Relaxed structures from a DFT study of these cases:
- tetrakis(dimethylamido)hafnium adsorbed on a full inhibitor layer of butyl(dimethylamino)dimethylsilane (bound by SiMe2(nBu)(NMe2) → SiC8H20N* + ½ H2; 2.0 per nm²) on bare W(110)
- the reaction Hf(NMe2)4 → C8H23HfN4* + H* (by C-H scission; Hf(NMe2)4 = tetrakis(dimethylamido)hafnium) at a full inhibitor layer of butyl(dimethylamino)dimethylsilane (bound by SiMe2(nBu)(NMe2) → SiC8H20N* + ½ H2; 2.0 per nm²) on bare W(110)
- the reaction Hf(NMe2)4 → Hf(NMe2)3* + NMe2* (Hf(NMe2)4 = tetrakis(dimethylamido)hafnium) at a full inhibitor layer of butyl(dimethylamino)dimethylsilane (bound by SiMe2(nBu)(NMe2) → SiC8H20N* + ½ H2; 2.0 per nm²) on bare W(110)
- the reaction [C8H20NSi]* + Hf(NMe2)4 → NMe2* + [C8H20NSi]Hf(NMe2)3* (Hf(NMe2)4 = tetrakis(dimethylamido)hafnium) at a full inhibitor layer of butyl(dimethylamino)dimethylsilane (bound by SiMe2(nBu)(NMe2) → SiC8H20N* + ½ H2; 2.0 per nm²) on bare W(110)
- tetrakis(dimethylamido)hafnium adsorbed on a full inhibitor layer of butyl(dimethylamino)dimethylsilane (bound by SiMe2(nBu)(NMe2) → SiC8H20N* + ½ H2; 2.0 per nm²), less one molecule per cell, on bare W(110)
- the reaction Hf(NMe2)4 → Hf(NMe2)3* + NMe2* (Hf(NMe2)4 = tetrakis(dimethylamido)hafnium) at a full inhibitor layer of butyl(dimethylamino)dimethylsilane (bound by SiMe2(nBu)(NMe2) → SiC8H20N* + ½ H2; 2.0 per nm²), less one molecule per cell, on bare W(110)
- the reaction Hf(NMe2)4 → C8H23HfN4* + H* (by C-H scission; Hf(NMe2)4 = tetrakis(dimethylamido)hafnium) at a full inhibitor layer of butyl(dimethylamino)dimethylsilane (bound by SiMe2(nBu)(NMe2) → SiC8H20N* + ½ H2; 2.0 per nm²), less one molecule per cell, on bare W(110)
- the reaction [C8H20NSi]* + Hf(NMe2)4 → NMe2* + [C8H20NSi]Hf(NMe2)3* (Hf(NMe2)4 = tetrakis(dimethylamido)hafnium) at a full inhibitor layer of butyl(dimethylamino)dimethylsilane (bound by SiMe2(nBu)(NMe2) → SiC8H20N* + ½ H2; 2.0 per nm²), less one molecule per cell, on bare W(110)

They can include metastable forms and reference structures, such as a clean host or a free molecule. Learned potentials proposed many of the starting structures, and made any amorphous part.

A slab (C24H60N3Si3W84), relaxed in r2SCAN+rVV10 with the first 42 atoms held:
174
Lattice="12.9382 0 0 -5.9863 11.47 0 0 0 30" pbc="T T F"
W 3.862 0.273 6
W 11.586 0.819 6
W 6.373 1.365 6
W 1.159 1.912 6
W 8.883 2.458 6
W 3.669 3.004 6
W -1.545 3.55 6
W 6.179 4.096 6
W 0.965 4.643 6
W 8.69 5.189 6
W 3.476 5.735 6
W -1.738 6.281 6
W 5.986 6.827 6
W 0.772 7.374 6
W 8.497 7.92 6
W 3.283 8.466 6
W -1.931 9.012 6
W 5.793 9.558 6
W 0.579 10.104 6
W -4.635 10.651 6
W 3.09 11.197 6
W 0 0 8.235
W 7.724 0.546 8.235
W 2.51 1.092 8.235
W 10.235 1.639 8.235
W 5.021 2.185 8.235
W -0.193 2.731 8.235
W 7.531 3.277 8.235
W 2.317 3.823 8.235
W 10.042 4.37 8.235
W 4.828 4.916 8.235
W -0.386 5.462 8.235
W 7.338 6.008 8.235
W 2.124 6.554 8.235
W -3.09 7.101 8.235
W 4.635 7.647 8.235
W -0.579 8.193 8.235
W 7.145 8.739 8.235
W 1.931 9.285 8.235
W -3.283 9.832 8.235
W 4.441 10.378 8.235
W -0.772 10.924 8.235
W 3.851 0.264 10.48
W 11.591 0.826 10.485
W 6.371 1.363 10.466
W 1.157 1.899 10.472
W 8.879 2.456 10.467
W 3.678 3.021 10.475
W -1.564 3.542 10.469
W 6.179 4.095 10.467
W 0.968 4.649 10.465
W 8.696 5.195 10.475
W 3.48 5.743 10.485
W -1.724 6.275 10.456
W 5.988 6.818 10.482
W 0.774 7.375 10.47
W 8.498 7.926 10.472
W 3.28 8.459 10.475
W -1.936 9.001 10.482
W 5.791 9.566 10.464
W 0.582 10.1 10.472
W -4.641 10.635 10.483
W 3.098 11.215 10.474
W 7.711 0.544 12.631
W 2.536 1.093 12.618
W 5.02 2.169 12.629
W -0.15 2.753 12.617
W 7.52 3.269 12.597
W 2.34 3.855 12.618
W 10.028 4.394 12.622
W -0.366 5.472 12.607
W 7.309 5.96 12.612
W -3.111 7.102 12.648
W 4.641 7.7 12.646
W -0.562 8.191 12.646
W 1.944 9.324 12.611
W 4.465 10.426 12.621
W -0.785 10.903 12.627
W 12.911 0.036 12.712
W 10.195 1.644 12.746
W 2.156 6.538 12.692
W 7.144 8.744 12.668
W -3.269 9.824 12.7
W 4.832 4.886 12.766
C -4.02 8.543 14.379
H -3.764 7.409 14.517
C 0.153 1.33 14.556
H 0.036 2.479 14.6
C 3.145 7.332 14.554
H 7.783 8.5 14.609
H 4.205 7.763 14.655
H 9.504 3.846 15.03
H -0.239 8.272 14.972
H 1.127 1.256 15.067
N 10.243 1.865 15.137
H 2.576 8.139 15.051
H 1.924 3.813 15.206
N 4.859 4.98 15.158
H 6.958 5.211 15.221
H 8.142 1.928 15.308
H -1.67 3.735 15.254
H 4.075 3.011 15.383
H 6.056 6.732 15.383
H 4.497 10.318 15.364
H 8.824 0.306 15.457
H 5.835 3.134 15.462
C 10.315 3.29 15.538
H -0.749 9.864 15.6
C 8.979 1.353 15.72
C 6.065 5.679 15.666
Si 3.349 5.856 15.692
H -2.725 11.306 15.722
Si 11.704 0.953 15.757
C 4.899 3.62 15.755
H -1.357 6.262 15.782
C 1.964 4.62 15.947
H 0.998 5.13 15.896
C -0.609 8.82 15.879
H 6.06 9.996 16.022
Si -3.358 8.95 16.129
C 5.193 10.656 16.146
H -4.388 11.078 16.17
N -1.81 8.233 16.401
C -3.365 10.791 16.451
H 10.163 3.405 16.619
H 0.218 8.756 16.601
C -1.633 6.822 16.69
H 8.976 1.469 16.812
H 6.137 5.592 16.758
H 4.858 3.675 16.853
H 2.068 4.16 16.937
H -2.546 6.386 17.094
H 8.273 7.039 17.051
H -0.422 2.807 17.216
H 7.392 8.55 17.195
C 8.381 8.099 17.292
C -0.716 1.767 17.378
C 3.665 6.531 17.432
H -0.835 6.685 17.431
H 4.502 7.239 17.43
H 2.197 8.105 17.355
H 3.824 9.674 17.515
C 4.568 10.477 17.546
H 5.014 0.172 17.561
H 0.165 1.247 17.767
H 4.009 11.373 17.833
H 1.543 6.581 17.904
C -3.067 11.274 17.874
H 2.642 0.864 17.959
C 2.421 7.234 17.982
H 3.953 5.713 18.106
H 11.459 1.747 18.159
H -4.253 8.18 18.339
H -1.325 10.07 18.252
C -1.607 11.126 18.292
H 6.537 10.663 18.423
C 5.585 10.171 18.649
H -3.701 10.743 18.596
H 5.801 9.097 18.651
H 1.378 9.503 19.24
C 2.559 7.698 19.428
H 3.511 8.226 19.54
C 4.637 0.21 19.686
H 4.393 1.273 19.738
H 0.447 8.095 19.739
C 1.409 8.6 19.856
H 5.681 0.09 19.982
C 5.11 10.606 20.028
H 10.999 0.224 20.076
H 2.62 6.822 20.083
H 4.132 10.182 20.266
H -1.966 11.166 20.428
H 5.807 10.3 20.811
H 1.498 8.91 20.899

A slab (C32H84HfN7Si3W84, net moment 1 μB), relaxed in r2SCAN+rVV10 with the first 42 atoms held:
211
Lattice="12.9382 0 0 -5.9863 11.47 0 0 0 30" pbc="T T F"
W 3.862 0.273 6
W 11.586 0.819 6
W 6.373 1.365 6
W 1.159 1.912 6
W 8.883 2.458 6
W 3.669 3.004 6
W -1.545 3.55 6
W 6.179 4.096 6
W 0.965 4.643 6
W 8.69 5.189 6
W 3.476 5.735 6
W -1.738 6.281 6
W 5.986 6.827 6
W 0.772 7.374 6
W 8.497 7.92 6
W 3.283 8.466 6
W -1.931 9.012 6
W 5.793 9.558 6
W 0.579 10.104 6
W -4.635 10.651 6
W 3.09 11.197 6
W 0 0 8.235
W 7.724 0.546 8.235
W 2.51 1.092 8.235
W 10.235 1.639 8.235
W 5.021 2.185 8.235
W -0.193 2.731 8.235
W 7.531 3.277 8.235
W 2.317 3.823 8.235
W 10.042 4.37 8.235
W 4.828 4.916 8.235
W -0.386 5.462 8.235
W 7.338 6.008 8.235
W 2.124 6.554 8.235
W -3.09 7.101 8.235
W 4.635 7.647 8.235
W -0.579 8.193 8.235
W 7.145 8.739 8.235
W 1.931 9.285 8.235
W -3.283 9.832 8.235
W 4.441 10.378 8.235
W -0.772 10.924 8.235
W 3.843 0.256 10.49
W 11.587 0.827 10.48
W 6.366 1.356 10.481
W 1.156 1.897 10.469
W 8.878 2.447 10.473
W 3.677 3.019 10.475
W -1.566 3.543 10.468
W 6.181 4.095 10.459
W 0.972 4.648 10.463
W 8.696 5.198 10.476
W 3.48 5.741 10.485
W -1.725 6.271 10.45
W 5.987 6.822 10.482
W 0.771 7.375 10.456
W 8.5 7.928 10.474
W 3.281 8.454 10.467
W -1.936 9.01 10.492
W 5.79 9.569 10.456
W 0.577 10.112 10.48
W -4.637 10.635 10.489
W 3.099 11.223 10.476
W 2.532 1.085 12.622
W 4.995 2.206 12.597
W -0.136 2.749 12.595
W 7.512 3.266 12.606
W 2.34 3.865 12.623
W 10.029 4.383 12.615
W -0.358 5.472 12.601
W 7.309 5.953 12.606
W 4.64 7.698 12.65
W -0.569 8.156 12.625
W 1.944 9.284 12.551
W 4.479 10.428 12.601
W 12.922 0.024 12.701
W 7.672 0.612 12.721
W 2.158 6.541 12.71
W -3.106 7.105 12.652
W 7.146 8.75 12.663
W -3.251 9.81 12.744
W -0.738 10.842 12.72
W 10.199 1.629 12.762
W 4.832 4.893 12.757
C -4.084 8.498 14.394
C 0.292 1.302 14.514
H 9.096 7.347 14.479
H 2.341 9.959 14.518
N 0.631 11.246 14.479
H 0.216 2.458 14.552
C 3.184 7.249 14.582
H 7.693 8.44 14.553
H 4.236 7.702 14.668
H 1.276 1.201 15.011
H 9.803 3.992 15.023
N 4.908 4.986 15.126
H 6.998 5.291 15.149
H 2.611 8.023 15.097
C 1.39 10.149 15.091
H 5.218 1.188 15.159
N 10.431 1.974 15.151
H 2.018 3.726 15.223
H -1.372 3.779 15.191
H 0.827 9.231 15.217
H 6.038 6.778 15.35
H 4.534 10.421 15.34
H 8.36 2.189 15.374
H 4.205 3.004 15.375
H 5.97 3.206 15.415
H -0.504 7.76 15.404
C 10.6 3.395 15.511
C 5.981 0.529 15.567
H 8.944 0.538 15.587
C 6.092 5.722 15.613
Si 11.849 0.981 15.738
C 5.018 3.642 15.725
Si 3.396 5.795 15.709
C 9.164 1.578 15.796
H 1.061 5.026 15.912
H -1.054 9.372 15.897
C 2.036 4.534 15.964
H 6.066 10.01 16.015
H 6.703 1.118 16.15
H -1.724 5.85 16.071
H 1.79 10.441 16.075
C 5.237 10.717 16.133
C -0.943 8.345 16.241
Si -3.647 8.687 16.247
H -2.728 11.003 16.309
H -0.506 11.313 16.261
H -4.456 10.936 16.44
H 10.48 3.539 16.594
N -2.215 7.812 16.632
H 6.188 5.608 16.702
H 5.005 3.712 16.822
C -3.538 10.469 16.819
H 9.197 1.749 16.882
C -2.131 6.401 16.931
H 2.147 4.076 16.955
H 7.905 6.776 17.015
H 6.957 8.255 17.014
H -0.218 8.325 17.071
H -0.216 2.805 17.201
H -3.107 5.981 17.177
C 7.943 7.843 17.23
H 2.154 7.995 17.293
C -0.486 1.757 17.352
C 3.691 6.487 17.446
H 4.518 7.209 17.435
H 3.819 9.797 17.501
C 4.593 10.575 17.525
H 0.427 1.239 17.664
H 10.055 0.026 17.798
H -1.461 6.225 17.789
H 1.579 6.492 17.973
C 2.432 7.182 17.977
H 3.994 5.678 18.126
H 11.747 1.701 18.183
H 3.601 2.45 18.16
H 8.127 7.946 18.303
C -3.451 10.643 18.344
H 6.544 10.745 18.425
H 5.251 1.914 18.456
H 2.343 0.22 18.611
H -1.888 9.198 18.634
H 5.81 9.174 18.606
C 5.594 10.245 18.632
H -1.317 10.851 18.558
H -4.251 10.069 18.827
H 8.124 0.487 18.88
H 9.835 2.347 18.884
C 4.349 2.297 18.953
C -2.119 10.217 18.957
H 1.304 9.492 19.081
C 2.588 7.769 19.376
H 3.518 8.346 19.412
H 3.974 1.509 19.617
H 9.402 3.883 19.618
H 2.685 4.343 19.566
N 7.884 2.422 19.703
C 9.285 2.796 19.721
N 4.633 3.523 19.677
Hf 6.604 3.98 19.715
H 6.64 0.734 19.82
C 7.7 0.99 19.762
H 0.474 8.093 19.757
C 1.413 8.653 19.775
H 5.278 6.397 19.961
H 6.494 7.663 19.99
C 5.111 10.643 20.02
H 10.99 0.258 20.095
H 2.708 6.956 20.1
H 4.136 10.206 20.248
C 3.449 4.056 20.306
N 7.213 5.74 20.498
C 6.167 6.748 20.501
C -2.129 10.276 20.478
H 8.193 0.557 20.645
H 8.85 7.074 20.554
H 9.786 2.49 20.652
H 1.536 9.064 20.78
H 5.811 10.322 20.795
H -2.399 11.27 20.847
H 3.693 4.939 20.9
H -2.862 9.573 20.884
H -1.155 10.019 20.899
H 2.988 3.319 20.978
C 8.423 6.229 21.116
H 9.181 5.446 21.171
H 5.855 7.025 21.519
H 8.234 6.579 22.141

A slab (C24H64HfN6Si2W84), relaxed in r2SCAN+rVV10 with the first 42 atoms held:
181
Lattice="12.9382 0 0 -5.9863 11.47 0 0 0 30" pbc="T T F"
W 3.862 0.273 6
W 11.586 0.819 6
W 6.373 1.365 6
W 1.159 1.912 6
W 8.883 2.458 6
W 3.669 3.004 6
W -1.545 3.55 6
W 6.179 4.096 6
W 0.965 4.643 6
W 8.69 5.189 6
W 3.476 5.735 6
W -1.738 6.281 6
W 5.986 6.827 6
W 0.772 7.374 6
W 8.497 7.92 6
W 3.283 8.466 6
W -1.931 9.012 6
W 5.793 9.558 6
W 0.579 10.104 6
W -4.635 10.651 6
W 3.09 11.197 6
W 0 0 8.235
W 7.724 0.546 8.235
W 2.51 1.092 8.235
W 10.235 1.639 8.235
W 5.021 2.185 8.235
W -0.193 2.731 8.235
W 7.531 3.277 8.235
W 2.317 3.823 8.235
W 10.042 4.37 8.235
W 4.828 4.916 8.235
W -0.386 5.462 8.235
W 7.338 6.008 8.235
W 2.124 6.554 8.235
W -3.09 7.101 8.235
W 4.635 7.647 8.235
W -0.579 8.193 8.235
W 7.145 8.739 8.235
W 1.931 9.285 8.235
W -3.283 9.832 8.235
W 4.441 10.378 8.235
W -0.772 10.924 8.235
W 3.855 0.262 10.48
W 11.586 0.827 10.482
W 6.372 1.364 10.466
W 1.154 1.901 10.481
W 8.878 2.463 10.468
W 3.67 3.004 10.47
W -1.558 3.543 10.48
W 6.179 4.098 10.471
W 0.958 4.631 10.472
W 8.697 5.199 10.474
W 3.477 5.733 10.469
W -1.726 6.288 10.481
W 5.986 6.828 10.467
W 0.777 7.367 10.466
W 8.502 7.93 10.483
W 3.283 8.469 10.463
W -1.931 9.006 10.482
W 5.801 9.571 10.477
W 0.572 10.09 10.473
W -4.635 10.652 10.454
W 3.097 11.212 10.475
W 7.7 0.547 12.612
W 2.545 1.08 12.611
W 5.016 2.196 12.634
W 7.496 3.306 12.603
W 2.349 3.81 12.641
W 10.021 4.403 12.624
W 4.83 4.918 12.648
W -0.368 5.426 12.627
W 7.309 6.02 12.643
W 2.162 6.523 12.596
W 4.641 7.636 12.63
W 7.109 8.753 12.608
W 1.959 9.286 12.611
W 4.443 10.396 12.631
W -0.77 10.904 12.639
W 12.912 0.023 12.7
W 10.183 1.654 12.729
W -0.148 2.717 12.664
W -3.14 7.114 12.67
W -0.525 8.174 12.713
W -3.256 9.813 12.7
C 0.027 1.203 14.634
C -3.273 8.647 14.628
H -0.027 2.343 14.712
H -3.232 7.506 14.719
H -0.536 11.189 14.922
H 0.127 6.017 15.04
H 4.399 10.037 15.017
N 10.114 1.751 15.106
H 9.462 3.765 15.124
N -0.44 8.052 15.077
H 8.63 0.233 15.244
H 0.976 1.023 15.159
H -4.204 8.834 15.177
H 1.122 9.494 15.193
H 8.017 1.899 15.342
H 1.648 7.802 15.277
H 6.759 9.412 15.296
H -1.728 3.56 15.387
H -1.606 6.285 15.36
H 3.237 0.682 15.505
C 8.832 1.231 15.642
H 5.261 2.091 15.626
C 10.229 3.142 15.612
C -0.604 6.662 15.562
H 4.972 7.708 15.647
C 0.873 8.506 15.594
Si 11.509 0.745 15.707
H 2.317 3.14 15.672
Si -1.8 9.106 15.674
H 7.324 6.94 15.782
C -1.085 10.834 15.825
C 4.971 10.429 15.884
H 0.912 4.153 15.991
H 4.031 4.852 15.963
H 2.686 5.981 15.973
C 6.103 9.448 16.181
C 3.987 0.493 16.287
C 1.712 3.58 16.486
C 5.604 8.043 16.485
C 4.751 1.79 16.554
C 3.305 5.35 16.63
H -0.392 6.595 16.635
H -0.281 10.708 16.563
H 8.856 1.188 16.74
H 10.052 3.179 16.695
C 6.728 7.041 16.696
H 0.872 8.551 16.693
H 4.246 10.411 16.712
H 4.042 2.587 16.788
H 6.343 6.048 16.938
H 1.244 2.749 17.024
H 6.729 9.806 17.01
H 3.436 0.194 17.186
H 3.854 6.007 17.308
N 2.508 4.397 17.371
H 4.949 8.08 17.365
H 6.529 0.951 17.518
C 11.826 1.265 17.494
H 7.397 7.357 17.504
H -2.579 7.593 17.523
C -2.179 8.607 17.453
H -0.788 2.302 17.601
C 5.761 1.708 17.692
H 6.275 2.665 17.818
H -0.326 0.631 17.915
H -2.943 9.282 17.853
H 10.939 1.123 18.118
H -1.309 8.68 18.113
H 5.264 1.472 18.637
H -1.118 5.22 18.61
H 0.35 6.21 18.709
H 1.765 1.361 18.798
H 5.057 4.647 19.33
C -0.322 5.567 19.289
H 3.188 0.489 19.388
Hf 2.378 4.243 19.408
H 5.299 6.397 19.363
C 2.39 1.19 19.681
N 0.41 4.465 19.878
C 4.891 5.552 19.937
H -1.275 3.2 20.067
H -0.799 6.197 20.055
N 2.92 2.435 20.187
N 3.481 5.721 20.233
H 1.768 0.676 20.43
H 3.544 7.814 20.504
C -0.449 3.611 20.668
H 5.497 5.44 20.848
H 4.662 1.586 21.045
C 3.208 6.9 21.016
H 0.119 2.773 21.077
H 2.137 6.988 21.202
C 3.802 2.22 21.313
H -0.901 4.157 21.508
H 4.187 3.17 21.688
H 3.719 6.87 21.99
H 3.281 1.719 22.143

A slab (C24H64HfN6Si2W84), relaxed in r2SCAN+rVV10 with the first 42 atoms held:
181
Lattice="12.9382 0 0 -5.9863 11.47 0 0 0 30" pbc="T T F"
W 3.862 0.273 6
W 11.586 0.819 6
W 6.373 1.365 6
W 1.159 1.912 6
W 8.883 2.458 6
W 3.669 3.004 6
W -1.545 3.55 6
W 6.179 4.096 6
W 0.965 4.643 6
W 8.69 5.189 6
W 3.476 5.735 6
W -1.738 6.281 6
W 5.986 6.827 6
W 0.772 7.374 6
W 8.497 7.92 6
W 3.283 8.466 6
W -1.931 9.012 6
W 5.793 9.558 6
W 0.579 10.104 6
W -4.635 10.651 6
W 3.09 11.197 6
W 0 0 8.235
W 7.724 0.546 8.235
W 2.51 1.092 8.235
W 10.235 1.639 8.235
W 5.021 2.185 8.235
W -0.193 2.731 8.235
W 7.531 3.277 8.235
W 2.317 3.823 8.235
W 10.042 4.37 8.235
W 4.828 4.916 8.235
W -0.386 5.462 8.235
W 7.338 6.008 8.235
W 2.124 6.554 8.235
W -3.09 7.101 8.235
W 4.635 7.647 8.235
W -0.579 8.193 8.235
W 7.145 8.739 8.235
W 1.931 9.285 8.235
W -3.283 9.832 8.235
W 4.441 10.378 8.235
W -0.772 10.924 8.235
W 3.855 0.263 10.478
W 11.586 0.827 10.482
W 6.375 1.365 10.466
W 1.155 1.903 10.481
W 8.879 2.461 10.469
W 3.669 3.004 10.467
W -1.558 3.542 10.478
W 6.178 4.097 10.473
W 0.956 4.635 10.47
W 8.697 5.196 10.473
W 3.476 5.735 10.468
W -1.724 6.289 10.479
W 5.986 6.827 10.466
W 0.777 7.369 10.472
W 8.5 7.928 10.479
W 3.281 8.468 10.466
W -1.93 9.003 10.482
W 5.801 9.57 10.477
W 0.572 10.09 10.476
W -4.635 10.651 10.455
W 3.098 11.212 10.475
W 7.699 0.546 12.614
W 2.54 1.083 12.615
W 5.012 2.194 12.635
W 7.497 3.302 12.609
W 2.348 3.812 12.632
W 10.021 4.399 12.623
W 4.833 4.914 12.642
W -0.369 5.433 12.622
W 7.309 6.013 12.641
W 2.16 6.526 12.607
W 4.645 7.636 12.629
W 7.114 8.749 12.608
W 1.955 9.286 12.617
W 4.447 10.397 12.631
W -0.78 10.911 12.629
W 12.913 0.02 12.696
W 10.192 1.652 12.733
W -0.145 2.722 12.662
W -3.139 7.107 12.66
W -0.536 8.186 12.733
W -3.258 9.813 12.692
C 0.079 1.2 14.617
C -3.347 8.605 14.597
H -0.003 2.341 14.696
H -3.265 7.465 14.686
H 4.43 10.031 15.01
H -0.864 11.264 15.01
H 1.033 1.049 15.147
N 10.165 1.747 15.113
H 0.159 6.103 15.141
N -0.508 8.115 15.109
H -4.294 8.753 15.128
H 8.668 0.238 15.248
H 9.515 3.762 15.15
H 2.368 5.683 15.229
H 1.601 8.056 15.253
H 6.822 9.439 15.349
H 0.906 9.687 15.31
H 8.076 1.909 15.358
H -1.674 3.555 15.393
H -1.587 6.297 15.398
H 5.069 7.717 15.486
C 10.286 3.134 15.628
C -0.61 6.726 15.624
C 0.768 8.655 15.638
Si 11.561 0.73 15.694
C 8.883 1.231 15.653
Si -1.926 9.092 15.703
H -2.412 11.466 15.747
H 7.364 6.892 15.858
C 4.998 10.424 15.879
C -1.473 10.908 15.865
H 3.857 5.112 15.954
H 5.969 1.691 16.236
H 1.017 3.779 16.195
C 2.952 5.704 16.172
C 6.117 9.434 16.195
H 3.247 6.735 16.364
C 5.599 8.02 16.403
H 2.581 3.156 16.738
H 10.12 3.163 16.712
H -0.434 6.701 16.707
C 6.681 6.998 16.709
H 0.789 8.608 16.736
H 4.266 10.419 16.702
H 8.911 1.18 16.751
H 6.252 6.011 16.9
C 1.747 3.817 17.02
H 4.496 1.917 17.145
H 6.689 9.757 17.076
C -0.764 11.362 17.145
C 5.462 1.399 17.164
H 4.848 8.03 17.202
H 0.201 10.852 17.247
N 2.201 5.171 17.274
H -2.808 7.52 17.429
C -2.349 8.511 17.442
C 11.933 1.246 17.468
H -0.666 2.279 17.545
H 7.269 7.291 17.584
H -0.91 4.58 17.79
H -0.205 0.613 17.862
H 1.276 3.386 17.915
H -3.081 9.201 17.874
H -1.348 11.075 18.028
H 11.07 1.122 18.129
H -1.49 8.478 18.118
H 6.477 2.92 18.346
H 7.23 1.324 18.416
C 6.27 1.848 18.373
H -2.193 5.618 18.42
C -1.321 5.01 18.706
H 1.986 9.71 18.681
H 4.013 3.807 19.011
Hf 1.702 5.862 19.102
H 0.561 8.744 19.104
H 4.234 8.799 19.236
H 5.741 1.633 19.305
H -1.696 4.182 19.328
N -0.321 5.795 19.394
N 2.397 7.762 19.409
C 1.593 8.965 19.394
H 4.359 7.14 19.845
C 3.743 8.043 19.868
C 3.747 3.717 20.067
H 3.472 2.666 20.256
H -1.686 7.113 20.336
N 2.671 4.624 20.401
H 1.564 9.452 20.381
C -0.86 6.428 20.582
H 4.653 3.922 20.658
H 3.752 8.43 20.899
H -0.091 7.023 21.089
H -1.244 5.694 21.307
C 2.287 4.512 21.792
H 1.94 3.499 22.044
H 1.473 5.204 22.03
H 3.126 4.747 22.465

A slab (C24H64HfN6Si2W84), relaxed in r2SCAN+rVV10 with the first 42 atoms held:
181
Lattice="12.9382 0 0 -5.9863 11.47 0 0 0 30" pbc="T T F"
W 3.862 0.273 6
W 11.586 0.819 6
W 6.373 1.365 6
W 1.159 1.912 6
W 8.883 2.458 6
W 3.669 3.004 6
W -1.545 3.55 6
W 6.179 4.096 6
W 0.965 4.643 6
W 8.69 5.189 6
W 3.476 5.735 6
W -1.738 6.281 6
W 5.986 6.827 6
W 0.772 7.374 6
W 8.497 7.92 6
W 3.283 8.466 6
W -1.931 9.012 6
W 5.793 9.558 6
W 0.579 10.104 6
W -4.635 10.651 6
W 3.09 11.197 6
W 0 0 8.235
W 7.724 0.546 8.235
W 2.51 1.092 8.235
W 10.235 1.639 8.235
W 5.021 2.185 8.235
W -0.193 2.731 8.235
W 7.531 3.277 8.235
W 2.317 3.823 8.235
W 10.042 4.37 8.235
W 4.828 4.916 8.235
W -0.386 5.462 8.235
W 7.338 6.008 8.235
W 2.124 6.554 8.235
W -3.09 7.101 8.235
W 4.635 7.647 8.235
W -0.579 8.193 8.235
W 7.145 8.739 8.235
W 1.931 9.285 8.235
W -3.283 9.832 8.235
W 4.441 10.378 8.235
W -0.772 10.924 8.235
W 3.881 0.293 10.488
W 11.592 0.823 10.485
W 6.38 1.37 10.466
W 1.156 1.903 10.482
W 8.883 2.457 10.467
W 3.676 3.007 10.472
W -1.557 3.54 10.478
W 6.172 4.074 10.466
W 0.954 4.634 10.465
W 8.696 5.199 10.474
W 3.467 5.742 10.454
W -1.726 6.281 10.475
W 5.987 6.827 10.473
W 0.767 7.373 10.472
W 8.498 7.92 10.481
W 3.282 8.463 10.466
W -1.933 8.996 10.471
W 5.803 9.564 10.483
W 0.573 10.089 10.475
W -4.627 10.651 10.457
W 3.098 11.208 10.47
W 7.698 0.541 12.618
W 2.534 1.089 12.613
W 7.475 3.289 12.589
W 2.329 3.847 12.62
W 10.026 4.396 12.627
W 4.797 4.916 12.618
W -0.394 5.431 12.614
W 7.29 5.994 12.637
W 2.149 6.535 12.606
W 7.123 8.749 12.633
W 1.954 9.283 12.608
W -3.255 9.855 12.619
W 4.451 10.38 12.618
W -0.754 10.892 12.594
W 12.905 0.025 12.713
W 10.195 1.623 12.704
W -0.144 2.722 12.667
W -3.127 7.119 12.677
W 4.652 7.644 12.665
W -0.565 8.18 12.746
W 5.026 2.214 12.912
C -3.593 8.465 14.472
C 0.006 1.227 14.64
H 2.532 1.929 14.642
H -3.523 9.608 14.584
H 0.065 2.37 14.693
H 9.403 3.693 14.917
H 8.349 8.268 14.918
H 3.341 0.314 14.954
N 4.595 2.032 14.997
H 4.907 7.319 14.967
H 0.944 0.97 15.14
H 8.026 1.581 15.067
N 10.121 1.705 15.075
H -0.607 5.808 15.087
N -0.609 7.94 15.118
C 3.32 1.384 15.226
H 1.007 6.57 15.222
H 5.078 9.995 15.191
H 8.846 0.036 15.342
H -1.804 3.555 15.313
H 7.175 3.695 15.262
H 1.299 8.821 15.273
H 3.522 8.366 15.427
H -0.04 9.967 15.376
C 10.15 3.122 15.498
C -0.037 6.636 15.536
C 8.87 1.102 15.575
Hf 4.161 4.53 15.574
H 1.323 4.037 15.71
C 0.291 8.977 15.68
H 5.764 0.435 15.776
Si 11.553 0.866 15.799
C 4.182 7.559 15.775
Si -2.32 8.077 15.782
H 7.839 5.206 15.85
C 5.521 1.486 15.988
H 6.445 2.045 16.011
H -2.794 5.653 16.035
C 7.231 4.336 16.147
C 5.265 10.531 16.13
N 3.464 6.386 16.201
H 2.986 1.466 16.268
H 6.769 8.976 16.357
H 9.897 3.227 16.559
N 5.921 4.726 16.585
H -0.075 6.516 16.626
H 4.798 7.961 16.59
H -1.815 10.355 16.621
H 8.755 1.25 16.659
C 1.541 3.647 16.717
C -2.779 6.517 16.697
H 4.371 10.398 16.749
H 1.157 2.619 16.754
H 0.345 8.917 16.774
H 7.373 10.559 16.762
H 7.777 3.799 16.94
C 6.486 9.914 16.851
H 5.07 1.54 16.988
N 2.95 3.702 16.998
C -2.35 9.491 17.029
H 9.145 6.649 17.087
H -3.399 9.813 17.084
H 2.067 7.59 17.234
H 0.945 4.234 17.438
C 2.73 6.729 17.398
C 11.789 1.605 17.521
H -0.972 2.68 17.53
H -2.123 6.308 17.545
H 6.577 6.504 17.535
C 6.041 5.566 17.759
H 2.131 5.894 17.753
H -0.294 1.132 18.012
H 10.911 1.404 18.144
H 5.065 5.826 18.167
H 3.408 7.03 18.217
C 3.253 3.268 18.336
C 6.225 9.638 18.33
H -0.896 8.656 18.427
H 5.418 8.901 18.41
C -1.853 9.192 18.446
H 2.951 2.219 18.505
H 4.324 3.344 18.531
H 6.611 5.054 18.551
H 7.873 8.25 18.587
H 5.85 10.547 18.811
H -0.94 11.1 18.81
H -2.556 8.515 18.944
H 2.72 3.871 19.091
C 7.457 9.139 19.07
H -4.698 9.901 19.086
C -1.686 10.454 19.287
H -2.625 11.019 19.271
H 7.226 8.877 20.105
C -1.281 10.16 20.724
H -0.336 9.612 20.759
H -2.035 9.548 21.225
H -1.156 11.076 21.304
